Relaxed surfaces of FeSi (Pm-3m)

Miller indices refer to the conventional cell with roughly a = 2.7 Å. A slab's termination, or an adsorbate's site, needn't be the most stable one. Unless it was free, the lattice is the bulk crystal's, which may come from another functional.

A (110) slab (5 Fe and 5 Si atoms), relaxed in r2SCAN:
10
Lattice="2.7269 0 0 0 3.8564 0 0 0 21.8528" pbc="T T F"
Si 1.363 1.928 7.011
Fe 0 0 7.124
Si 1.363 0 8.979
Fe 0 1.928 9.035
Fe 0 0 10.926
Si 1.363 1.928 10.926
Fe 0 1.928 12.818
Si 1.363 0 12.873
Fe 0 0 14.729
Si 1.363 1.928 14.842

A (110) slab with H added as an adsorbate (20 Fe, 1 H and 20 Si atoms), relaxed in r2SCAN with the first 24 atoms held:
41
Lattice="5.4538 3.8564 0 -5.4538 3.8564 0 0 0 21.8528" pbc="T T F"
Si -1.363 1.928 5.761
Si 1.363 1.928 5.761
Si -1.363 5.785 5.761
Si 1.363 5.785 5.761
Fe 0 0 5.874
Fe -2.727 3.856 5.874
Fe 0 3.856 5.874
Fe 2.727 3.856 5.874
Si -4.09 3.856 7.729
Si -1.363 3.856 7.729
Si 1.363 3.856 7.729
Si 4.09 3.856 7.729
Fe -2.727 1.928 7.785
Fe 0 1.928 7.785
Fe 2.727 1.928 7.785
Fe 0 5.785 7.785
Fe 0 0 9.676
Si -1.363 1.928 9.676
Si 1.363 1.928 9.676
Fe -2.727 3.856 9.676
Fe 0 3.856 9.676
Fe 2.727 3.856 9.676
Si -1.363 5.785 9.676
Si 1.363 5.785 9.676
Fe -2.726 1.928 11.569
Fe 0 1.91 11.566
Fe 2.726 1.928 11.569
Si -4.068 3.856 11.634
Si -1.357 3.857 11.625
Si 1.357 3.857 11.626
Si 4.068 3.856 11.634
Fe 0 5.803 11.566
Fe -2.694 3.856 13.482
Fe 0 3.856 13.47
Fe 2.694 3.857 13.482
Fe 0 7.71 13.509
Si -1.344 1.915 13.6
Si 1.344 1.915 13.598
Si -1.342 5.796 13.6
Si 1.342 5.796 13.599
H -0.003 7.684 15.017

A (110) slab with H added as an adsorbate (20 Fe, 1 H and 20 Si atoms), relaxed in r2SCAN with the first 24 atoms held:
41
Lattice="5.4538 3.8564 0 -5.4538 3.8564 0 0 0 21.8528" pbc="T T F"
Si -1.363 1.928 5.761
Si 1.363 1.928 5.761
Si -1.363 5.785 5.761
Si 1.363 5.785 5.761
Fe 0 0 5.874
Fe -2.727 3.856 5.874
Fe 0 3.856 5.874
Fe 2.727 3.856 5.874
Si -4.09 3.856 7.729
Si -1.363 3.856 7.729
Si 1.363 3.856 7.729
Si 4.09 3.856 7.729
Fe -2.727 1.928 7.785
Fe 0 1.928 7.785
Fe 2.727 1.928 7.785
Fe 0 5.785 7.785
Fe 0 0 9.676
Si -1.363 1.928 9.676
Si 1.363 1.928 9.676
Fe -2.727 3.856 9.676
Fe 0 3.856 9.676
Fe 2.727 3.856 9.676
Si -1.363 5.785 9.676
Si 1.363 5.785 9.676
Fe -2.728 1.932 11.575
Fe -0.006 1.924 11.57
Si 1.363 3.848 11.613
Si -4.09 3.862 11.618
Si -1.366 3.856 11.622
Si 4.093 3.856 11.622
Fe -2.721 5.781 11.57
Fe 0.001 5.789 11.575
Fe -5.419 3.863 13.498
Fe -2.762 3.863 13.498
Fe -0.018 3.853 13.468
Fe 2.745 3.853 13.468
Si 1.363 5.716 13.537
Si -1.368 1.925 13.627
Si 1.363 1.964 13.564
Si -1.359 5.782 13.627
H -4.09 3.381 14.52

A (110) slab with S added as an adsorbate (20 Fe, 1 S and 20 Si atoms), relaxed in r2SCAN with the first 24 atoms held:
41
Lattice="5.4538 3.8564 0 -5.4538 3.8564 0 0 0 21.8528" pbc="T T F"
Si -1.363 1.928 5.761
Si 1.363 1.928 5.761
Si -1.363 5.785 5.761
Si 1.363 5.785 5.761
Fe 0 0 5.874
Fe -2.727 3.856 5.874
Fe 0 3.856 5.874
Fe 2.727 3.856 5.874
Si -4.09 3.856 7.729
Si -1.363 3.856 7.729
Si 1.363 3.856 7.729
Si 4.09 3.856 7.729
Fe -2.727 1.928 7.785
Fe 0 1.928 7.785
Fe 2.727 1.928 7.785
Fe 0 5.785 7.785
Fe 0 0 9.676
Si -1.363 1.928 9.676
Si 1.363 1.928 9.676
Fe -2.727 3.856 9.676
Fe 0 3.856 9.676
Fe 2.727 3.856 9.676
Si -1.363 5.785 9.676
Si 1.363 5.785 9.676
Fe -0.017 1.916 11.557
Si 1.363 3.84 11.6
Si -4.09 3.864 11.638
Si -1.368 3.855 11.61
Si 4.095 3.855 11.61
Fe -2.71 5.773 11.557
Fe 0.019 5.793 11.599
Fe 2.708 5.793 11.599
Fe -0.036 3.835 13.445
Fe 2.763 3.835 13.445
Fe 0.028 0.074 13.531
Si 1.363 1.999 13.496
Fe -2.755 3.93 13.531
Si -1.395 1.933 13.602
Si 1.363 5.64 13.632
Si -1.332 5.79 13.602
S -4.09 3.215 15.22

A (110) slab with S added as an adsorbate (20 Fe, 1 S and 20 Si atoms), relaxed in r2SCAN with the first 24 atoms held:
41
Lattice="5.4538 3.8564 0 -5.4538 3.8564 0 0 0 21.8528" pbc="T T F"
Si -1.363 1.928 5.761
Si 1.363 1.928 5.761
Si -1.363 5.785 5.761
Si 1.363 5.785 5.761
Fe 0 0 5.874
Fe -2.727 3.856 5.874
Fe 0 3.856 5.874
Fe 2.727 3.856 5.874
Si -4.09 3.856 7.729
Si -1.363 3.856 7.729
Si 1.363 3.856 7.729
Si 4.09 3.856 7.729
Fe -2.727 1.928 7.785
Fe 0 1.928 7.785
Fe 2.727 1.928 7.785
Fe 0 5.785 7.785
Fe 0 0 9.676
Si -1.363 1.928 9.676
Si 1.363 1.928 9.676
Fe -2.727 3.856 9.676
Fe 0 3.856 9.676
Fe 2.727 3.856 9.676
Si -1.363 5.785 9.676
Si 1.363 5.785 9.676
Fe -2.725 1.946 11.578
Fe -0.002 1.91 11.578
Si -4.09 3.856 11.629
Si -1.349 3.856 11.615
Si 1.363 3.856 11.605
Si 4.076 3.856 11.615
Fe -2.725 5.766 11.578
Fe -0.002 5.803 11.578
Fe -5.409 3.856 13.539
Fe -2.771 3.856 13.539
Fe -0.005 3.856 13.456
Fe 2.732 3.856 13.456
Si -1.363 1.928 13.593
Si 1.363 1.985 13.6
Si 1.363 5.728 13.6
Si -1.363 5.785 13.593
S -4.09 3.856 15.29

A (110) slab with CH3 added as an adsorbate (1 C, 20 Fe, 3 H and 20 Si atoms), relaxed in r2SCAN with the first 24 atoms held:
44
Lattice="5.4538 3.8564 0 -5.4538 3.8564 0 0 0 21.8528" pbc="T T F"
Si -1.363 1.928 5.761
Si 1.363 1.928 5.761
Si -1.363 5.785 5.761
Si 1.363 5.785 5.761
Fe 0 0 5.874
Fe -2.727 3.856 5.874
Fe 0 3.856 5.874
Fe 2.727 3.856 5.874
Si -4.09 3.856 7.729
Si -1.363 3.856 7.729
Si 1.363 3.856 7.729
Si 4.09 3.856 7.729
Fe -2.727 1.928 7.785
Fe 0 1.928 7.785
Fe 2.727 1.928 7.785
Fe 0 5.785 7.785
Fe 0 0 9.676
Si -1.363 1.928 9.676
Si 1.363 1.928 9.676
Fe -2.727 3.856 9.676
Fe 0 3.856 9.676
Fe 2.727 3.856 9.676
Si -1.363 5.785 9.676
Si 1.363 5.785 9.676
Fe -2.734 1.938 11.584
Fe -0.01 1.914 11.569
Si 1.363 3.847 11.599
Si -4.09 3.856 11.623
Si -1.368 3.855 11.627
Si 4.095 3.855 11.627
Fe -2.717 5.77 11.569
Fe 0.007 5.794 11.584
Fe 0.048 0.038 13.528
Si 1.363 1.999 13.536
Fe -2.775 3.894 13.528
Fe -0.007 3.866 13.452
Fe 2.733 3.866 13.452
Si -1.363 1.932 13.575
Si 1.363 5.729 13.592
Si -1.364 5.789 13.574
C -4.09 3.158 15.175
H -4.983 3.778 15.438
H -3.197 3.778 15.439
H 1.364 6.169 15.867

A (110) slab with CH3 added as an adsorbate (1 C, 20 Fe, 3 H and 20 Si atoms), relaxed in r2SCAN with the first 24 atoms held:
44
Lattice="5.4538 3.8564 0 -5.4538 3.8564 0 0 0 21.8528" pbc="T T F"
Si -1.363 1.928 5.761
Si 1.363 1.928 5.761
Si -1.363 5.785 5.761
Si 1.363 5.785 5.761
Fe 0 0 5.874
Fe -2.727 3.856 5.874
Fe 0 3.856 5.874
Fe 2.727 3.856 5.874
Si -4.09 3.856 7.729
Si -1.363 3.856 7.729
Si 1.363 3.856 7.729
Si 4.09 3.856 7.729
Fe -2.727 1.928 7.785
Fe 0 1.928 7.785
Fe 2.727 1.928 7.785
Fe 0 5.785 7.785
Fe 0 0 9.676
Si -1.363 1.928 9.676
Si 1.363 1.928 9.676
Fe -2.727 3.856 9.676
Fe 0 3.856 9.676
Fe 2.727 3.856 9.676
Si -1.363 5.785 9.676
Si 1.363 5.785 9.676
Fe -2.726 1.928 11.564
Fe 0 1.904 11.569
Fe 2.726 1.928 11.564
Si -1.357 3.857 11.619
Si 1.357 3.857 11.619
Fe 0 5.811 11.568
Si -4.083 3.857 11.653
Si 4.083 3.857 11.654
Fe -2.695 3.857 13.476
Fe 0 3.854 13.461
Fe 2.694 3.857 13.475
Fe -0.001 0 13.586
Si -1.357 1.927 13.579
Si 1.356 1.926 13.58
Si -1.356 5.785 13.576
Si 1.356 5.785 13.576
C -0.003 0.083 15.682
H 0.021 1.109 16.046
H -4.583 3.422 16.074
H 4.553 3.464 16.071

A (110) slab with CH3 added as an adsorbate (1 C, 20 Fe, 3 H and 20 Si atoms), relaxed in r2SCAN with the first 24 atoms held:
44
Lattice="5.4538 3.8564 0 -5.4538 3.8564 0 0 0 21.8528" pbc="T T F"
Si -1.363 1.928 5.761
Si 1.363 1.928 5.761
Si -1.363 5.785 5.761
Si 1.363 5.785 5.761
Fe 0 0 5.874
Fe -2.727 3.856 5.874
Fe 0 3.856 5.874
Fe 2.727 3.856 5.874
Si -4.09 3.856 7.729
Si -1.363 3.856 7.729
Si 1.363 3.856 7.729
Si 4.09 3.856 7.729
Fe -2.727 1.928 7.785
Fe 0 1.928 7.785
Fe 2.727 1.928 7.785
Fe 0 5.785 7.785
Fe 0 0 9.676
Si -1.363 1.928 9.676
Si 1.363 1.928 9.676
Fe -2.727 3.856 9.676
Fe 0 3.856 9.676
Fe 2.727 3.856 9.676
Si -1.363 5.785 9.676
Si 1.363 5.785 9.676
Fe -2.72 1.944 11.569
Fe -0.008 1.914 11.574
Si -4.091 3.856 11.638
Si -1.367 3.856 11.63
Si 1.36 3.856 11.606
Si 4.093 3.856 11.641
Fe -2.72 5.769 11.569
Fe -0.008 5.799 11.574
Si 1.364 1.991 13.518
Fe -0.024 3.856 13.463
Fe 2.72 3.856 13.454
Si 1.364 5.721 13.518
Si -1.379 1.93 13.611
Fe -5.395 3.856 13.56
Fe -2.832 3.856 13.576
Si -1.379 5.783 13.611
H -5.077 3.856 15.412
C -3.936 3.856 15.375
H -3.672 2.967 15.949
H -3.672 4.746 15.949

A (110) slab with N added as an adsorbate (20 Fe, 1 N and 20 Si atoms), relaxed in r2SCAN with the first 24 atoms held:
41
Lattice="5.4538 3.8564 0 -5.4538 3.8564 0 0 0 21.8528" pbc="T T F"
Si -1.363 1.928 5.761
Si 1.363 1.928 5.761
Si -1.363 5.785 5.761
Si 1.363 5.785 5.761
Fe 0 0 5.874
Fe -2.727 3.856 5.874
Fe 0 3.856 5.874
Fe 2.727 3.856 5.874
Si -4.09 3.856 7.729
Si -1.363 3.856 7.729
Si 1.363 3.856 7.729
Si 4.09 3.856 7.729
Fe -2.727 1.928 7.785
Fe 0 1.928 7.785
Fe 2.727 1.928 7.785
Fe 0 5.785 7.785
Fe 0 0 9.676
Si -1.363 1.928 9.676
Si 1.363 1.928 9.676
Fe -2.727 3.856 9.676
Fe 0 3.856 9.676
Fe 2.727 3.856 9.676
Si -1.363 5.785 9.676
Si 1.363 5.785 9.676
Fe -2.71 1.942 11.56
Fe 0.02 1.915 11.61
Fe 2.707 1.915 11.61
Si -4.09 3.848 11.593
Si -1.369 3.86 11.604
Si 1.363 3.864 11.608
Si 4.096 3.86 11.604
Fe -0.017 5.798 11.56
Fe -0.065 3.887 13.448
Fe 2.79 3.888 13.448
Fe -2.801 3.785 13.531
Si 1.362 5.672 13.489
Fe 0.072 7.642 13.529
Si -1.335 1.935 13.617
Si -1.395 5.79 13.618
Si 1.364 2.196 13.724
N -4.092 4.562 14.562

A (110) slab with N added as an adsorbate (20 Fe, 1 N and 20 Si atoms), relaxed in r2SCAN with the first 24 atoms held:
41
Lattice="5.4538 3.8564 0 -5.4538 3.8564 0 0 0 21.8528" pbc="T T F"
Si -1.363 1.928 5.761
Si 1.363 1.928 5.761
Si -1.363 5.785 5.761
Si 1.363 5.785 5.761
Fe 0 0 5.874
Fe -2.727 3.856 5.874
Fe 0 3.856 5.874
Fe 2.727 3.856 5.874
Si -4.09 3.856 7.729
Si -1.363 3.856 7.729
Si 1.363 3.856 7.729
Si 4.09 3.856 7.729
Fe -2.727 1.928 7.785
Fe 0 1.928 7.785
Fe 2.727 1.928 7.785
Fe 0 5.785 7.785
Fe 0 0 9.676
Si -1.363 1.928 9.676
Si 1.363 1.928 9.676
Fe -2.727 3.856 9.676
Fe 0 3.856 9.676
Fe 2.727 3.856 9.676
Si -1.363 5.785 9.676
Si 1.363 5.785 9.676
Fe 0 1.928 11.545
Si -4.094 3.859 11.62
Si -1.36 3.853 11.62
Si 1.36 3.853 11.62
Si 4.094 3.859 11.62
Fe -2.717 5.784 11.568
Fe 0 5.784 11.585
Fe 2.717 5.784 11.568
Fe 0 0.039 13.479
Fe 0 3.816 13.479
Fe -2.727 3.856 13.456
Fe 2.727 3.856 13.456
Si -1.308 5.784 13.603
Si 1.308 5.784 13.603
Si -1.603 1.927 13.689
Si 1.603 1.927 13.689
N 0 1.927 14.333
